Relaxed crystal structures

BaPt(AsO4)2 (C2/m), relaxed in r2SCAN:
{"group": "C2/m", "cell": {"a": 8.154, "b": 5.436, "c": 7.888, "beta": 95.17}, "sites": [["Ba", "2a", 0, 0, 0], ["Pt", "2c", 0, 0, 0.5], ["As", "4i", 0.3732, 0, 0.6948], ["O", "4i", 0.2443, 0, 0.5148], ["O", "4i", 0.312, 0, 0.8899], ["O", "8j", 0.0001, 0.2466, 0.3108]]}

Ba5Sb2O2 (C2/m), relaxed in r2SCAN:
{"group": "C2/m", "cell": {"a": 14.295, "b": 5.597, "c": 8.056, "beta": 106.67}, "sites": [["Ba", "2c", 0, 0, 0.5], ["Ba", "4i", 0.1464, 0, 0.0714], ["Ba", "4i", 0.3322, 0, 0.598], ["Sb", "4i", 0.3997, 0, 0.2022], ["O", "4i", 0.1604, 0, 0.389]]}
